Relaxed point defects in ThS8Ge2Sc8 (Cmcm)

Each is one defect in a periodic cell, named by the atoms that it adds and removes. Nearby atoms may have rearranged, and its site needn't be the most stable one. Unless it was free, the lattice is the bulk crystal's, which may come from another functional.

One interstitial He atom (Ge12HeS48Sc48Th6), relaxed in r2SCAN with the lattice free:
115
Lattice="0 -12.4352 0.0001 5.6848 -18.6528 0.0001 0 -0.0002 31.3757" pbc="T T T"
Sc 3.785 -16.972 0.739
Sc 1.902 -10.755 0.739
Sc 0.001 -4.536 0.741
S 3.794 -21.513 1.542
S 1.894 -15.296 1.542
S 0.001 -9.073 1.518
Sc 3.792 -13.643 2.363
Sc 1.896 -7.426 2.363
Sc 0.001 -1.211 2.375
S 3.786 -18.136 3.082
S 1.901 -11.918 3.082
S 0.001 -5.696 3.087
Sc 3.794 -22.613 3.915
Sc 1.894 -16.395 3.915
Sc 0.001 -10.169 3.865
Ge 3.799 -14.783 4.815
Ge 1.888 -8.565 4.815
Ge 0.001 -2.336 4.858
Sc 3.764 -19.253 5.484
Sc 1.924 -13.036 5.484
Sc 0.001 -6.815 5.498
S 0.001 -11.295 6.133
S 3.801 -23.771 6.211
S 1.886 -17.553 6.211
S 3.639 -20.249 7.841
Th 3.816 -16.066 7.841
S 2.048 -14.032 7.841
Th 1.871 -9.849 7.841
S 0.001 -7.792 7.841
Th 0.001 -3.55 7.841
He 0.001 -0.496 7.841
S 3.802 -23.771 9.471
S 1.886 -17.554 9.471
S 0.001 -11.296 9.55
Sc 3.763 -19.254 10.199
Sc 1.924 -13.036 10.199
Sc 0.001 -6.815 10.184
Ge 0.001 -2.336 10.824
Ge 3.799 -14.783 10.867
Ge 1.888 -8.565 10.867
Sc 3.794 -22.613 11.767
Sc 1.894 -16.396 11.767
Sc 0.001 -10.169 11.816
S 3.786 -18.136 12.6
S 1.901 -11.918 12.6
S 0.001 -5.697 12.595
Sc 3.792 -13.643 13.319
Sc 1.895 -7.426 13.319
Sc 0.001 -1.211 13.307
S 3.794 -21.514 14.14
S 1.894 -15.296 14.14
S 0.001 -9.073 14.164
Sc 3.785 -16.972 14.943
Sc 1.902 -10.755 14.943
Sc 0.001 -4.536 14.941
S 3.792 -24.865 15.695
S 1.895 -18.647 15.695
S 0.001 -12.429 15.69
Sc 3.792 -20.324 16.442
Sc 1.895 -14.107 16.441
Sc 0.001 -7.883 16.453
S 3.79 -15.781 17.243
S 1.897 -9.563 17.243
S 0.001 -3.345 17.241
Sc 3.792 -23.648 18.072
Sc 1.895 -17.431 18.072
Sc 0.001 -11.213 18.07
S 3.791 -19.162 18.784
S 1.896 -12.945 18.784
S 0.001 -6.726 18.791
Sc 3.791 -14.681 19.614
Sc 1.897 -8.464 19.614
Sc 0.001 -2.246 19.613
Ge 3.791 -22.518 20.534
Ge 1.896 -16.3 20.534
Ge 0.001 -10.084 20.532
Sc 3.791 -18.054 21.187
Sc 1.897 -11.837 21.187
Sc 0.001 -5.618 21.188
S 3.791 -13.527 21.905
S 1.896 -7.309 21.905
S 0.001 -1.091 21.904
Th 3.791 -21.29 23.529
S 3.791 -17.105 23.529
Th 1.896 -15.072 23.529
S 1.896 -10.887 23.529
Th 0.001 -8.855 23.529
S 0.001 -4.669 23.529
S 3.791 -13.527 25.153
S 1.896 -7.309 25.153
S 0.001 -1.091 25.154
Sc 3.791 -18.054 25.871
Sc 1.897 -11.837 25.871
Sc 0.001 -5.619 25.87
Ge 3.791 -22.518 26.524
Ge 1.896 -16.3 26.524
Ge 0.001 -10.084 26.526
Sc 3.79 -14.682 27.444
Sc 1.897 -8.464 27.444
Sc 0.001 -2.246 27.445
S 3.791 -19.162 28.273
S 1.896 -12.945 28.273
S 0.001 -6.726 28.267
Sc 3.792 -23.648 28.986
Sc 1.896 -17.431 28.986
Sc 0.001 -11.213 28.988
S 3.79 -15.781 29.814
S 1.897 -9.563 29.814
S 0.001 -3.346 29.817
Sc 3.792 -20.325 30.616
Sc 1.895 -14.107 30.616
Sc 0.001 -7.884 30.605
S 3.792 -24.865 31.363
S 1.895 -18.647 31.363
S 0.001 -12.429 31.368
